Relaxed surfaces of Cu6Sn5 (C2/c)

Miller indices refer to the conventional cell with roughly a = 11.0 Å, b = 7.3 Å, c = 9.8 Å, beta = 98.8°. A slab's termination, or an adsorbate's site, needn't be the most stable one. Unless it was free, the lattice is the bulk crystal's, which may come from another functional.

A (110) slab (24 Cu and 20 Sn atoms), relaxed in r2SCAN+rVV10 with the first 15 atoms held:
44
Lattice="6.5559 0 0 -1.2184 9.7073 0 0 0 26.0031" pbc="T T F"
Sn 4.954 0.855 10.955
Cu 1 6.698 11.573
Cu 3.256 8.054 11.743
Sn 1.456 1.825 11.803
Cu 3.829 3.196 11.796
Sn -0.42 4.52 11.983
Sn 3.102 5.552 12.825
Cu 5.322 7.044 12.848
Cu 5.727 2.165 13.155
Sn 1.012 8.699 13.284
Sn 4.226 9.211 13.94
Cu 0.729 6.037 14.068
Cu 1.134 1.158 14.376
Sn 3.354 2.65 14.398
Sn 0.32 3.682 15.24
Cu 3.084 2.555 7.379
Sn 5.074 9.009 7.415
Sn 1.578 9.671 7.845
Sn 0.726 3.169 8.225
Cu 4.662 6.573 8.343
Cu 5.105 1.535 8.355
Sn 4.356 4.132 9.098
Sn 2.26 6.965 9.19
Cu 0.654 0.739 9.502
Cu 0.059 5.477 9.487
Cu 2.897 1.991 9.728
Sn 5.525 7.932 10.304
Cu 1.949 4.316 10.582
Cu 1.361 9.226 10.594
Cu 2.608 5.007 15.382
Sn 4.999 6.312 15.421
Cu 3.195 0.189 15.535
Cu 5.437 1.48 15.642
Sn 1.552 7.394 16.279
Cu 4.487 3.804 16.537
Cu 3.929 8.656 16.593
Sn 0.929 0.358 17.103
Cu 3.547 6.199 17.569
Cu -0.163 2.725 17.694
Cu -0.745 7.466 17.667
Sn 2.2 3.866 17.923
Sn 4.065 1.28 17.956
Cu 1.272 6.221 18.528
Sn 5.569 5.027 18.757

A (010) slab (36 Cu and 30 Sn atoms), relaxed in r2SCAN+rVV10:
66
Lattice="9.7834 0 0 1.6329 10.809 0 0 0 24.4072" pbc="T T F"
Sn 7.338 0 7.203
Sn 10.059 4.31 7.524
Sn 6.249 6.499 7.524
Cu 2.446 0 7.606
Sn 3.82 2.229 7.594
Sn 2.705 8.58 7.594
Cu 7.533 4.326 8.459
Cu 8.775 6.483 8.459
Cu 0.028 0.009 8.635
Cu 6.244 2.064 8.626
Cu 10.064 8.745 8.626
Cu 6.497 10.8 8.635
Cu 1.402 2.114 8.656
Cu 5.122 8.695 8.656
Cu 2.632 4.293 8.799
Cu 3.892 6.516 8.799
Sn 8.727 2.276 9.529
Sn 7.581 8.533 9.529
Sn 5.193 4.288 9.603
Sn 1.332 6.521 9.603
Cu 7.338 0 9.82
Sn 2.446 0 10.106
Sn 8.154 5.404 10.775
Sn 5.344 1.18 11.067
Sn 1.851 3.115 11.104
Cu 3.262 5.404 11.065
Sn 4.674 7.694 11.104
Sn 10.964 9.629 11.067
Cu 7.976 1.134 11.95
Cu 8.332 9.675 11.95
Cu 9.207 3.32 12.156
Cu 0.816 5.404 12.204
Cu 5.708 5.404 12.204
Cu 7.101 7.489 12.156
Cu 4.315 3.32 12.251
Cu 2.209 7.489 12.251
Cu 3.084 1.134 12.457
Cu 3.44 9.675 12.457
Sn 0.452 1.18 13.341
Sn 6.743 3.115 13.303
Cu 8.154 5.404 13.342
Sn 9.565 7.694 13.303
Sn 6.073 9.629 13.341
Sn 3.262 5.404 13.633
Sn 7.338 0 14.302
Cu 2.446 0 14.587
Sn 10.085 4.288 14.804
Sn 6.223 6.521 14.804
Sn 3.835 2.276 14.878
Sn 2.689 8.533 14.878
Cu 7.524 4.293 15.608
Cu 8.784 6.516 15.608
Cu 4.92 0.009 15.772
Cu 1.352 2.064 15.782
Cu 6.294 2.114 15.751
Cu 5.172 8.745 15.782
Cu 10.014 8.695 15.751
Cu 11.388 10.8 15.772
Cu 2.642 4.326 15.948
Cu 3.883 6.483 15.948
Cu 7.338 0 16.801
Sn 8.712 2.229 16.813
Sn 7.596 8.58 16.813
Sn 5.167 4.31 16.883
Sn 1.357 6.499 16.883
Sn 2.446 0 17.204

A (001) slab (48 Cu and 40 Sn atoms), relaxed in r2SCAN+rVV10 with the first 48 atoms held:
88
Lattice="7.24 0 0 0 10.9316 0 0 0 33.6274" pbc="T T F"
Cu 0.032 3.007 11.977
Cu 3.652 8.473 11.977
Sn 2.495 4.068 12.305
Sn 6.115 9.534 12.305
Cu 0.185 5.385 12.892
Cu 3.805 10.851 12.892
Sn 1.444 1.096 13.343
Cu 6.073 1.096 13.343
Cu 2.453 6.562 13.343
Sn 5.064 6.562 13.343
Cu 3.805 2.273 13.793
Cu 0.185 7.739 13.793
Sn 6.115 3.59 14.38
Sn 2.495 9.056 14.38
Cu 3.652 4.651 14.708
Cu 0.032 10.116 14.708
Sn 4.797 0.237 15.479
Sn 1.177 5.703 15.479
Cu 0 1.461 15.761
Cu 3.62 6.927 15.761
Sn 2.443 2.685 16.043
Sn 6.063 8.151 16.043
Cu 7.208 3.738 16.814
Cu 3.588 9.204 16.814
Sn 4.745 4.798 17.142
Sn 1.125 10.264 17.142
Cu 3.435 0.65 17.729
Cu 7.055 6.116 17.729
Cu 1.167 1.827 18.179
Sn 5.796 1.827 18.179
Sn 2.176 7.293 18.179
Cu 4.787 7.293 18.179
Cu 3.435 3.004 18.63
Cu 7.055 8.469 18.63
Sn 1.125 4.321 19.217
Sn 4.745 9.787 19.217
Cu 3.588 5.381 19.545
Cu 7.208 10.847 19.545
Sn 2.443 0.968 20.315
Sn 6.063 6.434 20.315
Cu 0 2.192 20.598
Cu 3.62 7.658 20.598
Sn 4.797 3.416 20.88
Sn 1.177 8.882 20.88
Cu 0.032 4.469 21.651
Cu 3.652 9.935 21.651
Sn 6.115 0.063 21.979
Sn 2.495 5.529 21.979
Sn 4.731 3.428 7.434
Cu 7.053 2.254 7.51
Sn 1.268 8.816 7.594
Cu 7.009 4.638 8.2
Cu 3.37 10.158 8.246
Sn 5.768 0.228 8.449
Sn 2.183 5.761 8.45
Cu 1.159 0.391 8.556
Cu 4.792 5.784 8.581
Cu 3.452 1.579 8.893
Cu 7.041 7.012 8.924
Sn 4.676 8.249 9.356
Sn 1.227 2.872 9.546
Cu 3.654 3.892 9.947
Cu 7.176 9.354 9.915
Sn 6.054 4.957 10.679
Sn 2.391 10.402 10.684
Cu 7.225 0.719 10.936
Cu 3.601 6.194 10.937
Sn 4.832 1.87 11.144
Sn 1.198 7.374 11.156
Cu 3.798 1.352 22.645
Cu 0.212 6.813 22.583
Sn 1.453 2.487 23.034
Cu 6.072 2.582 22.967
Sn 5.056 7.873 23.028
Cu 2.426 8.059 22.966
Cu 3.839 3.749 23.394
Cu 0.119 9.159 23.427
Cu 4.726 10.421 24.097
Sn 6.164 5.083 24.281
Cu 3.588 6.052 24.403
Cu 7.025 0.549 24.482
Sn 2.191 10.514 24.482
Cu 0.07 2.926 25.205
Sn 1.21 7.251 25.234
Cu 3.673 8.427 25.186
Sn 4.826 1.963 25.331
Sn 2.396 4.038 25.67
Sn 6.178 9.286 25.998
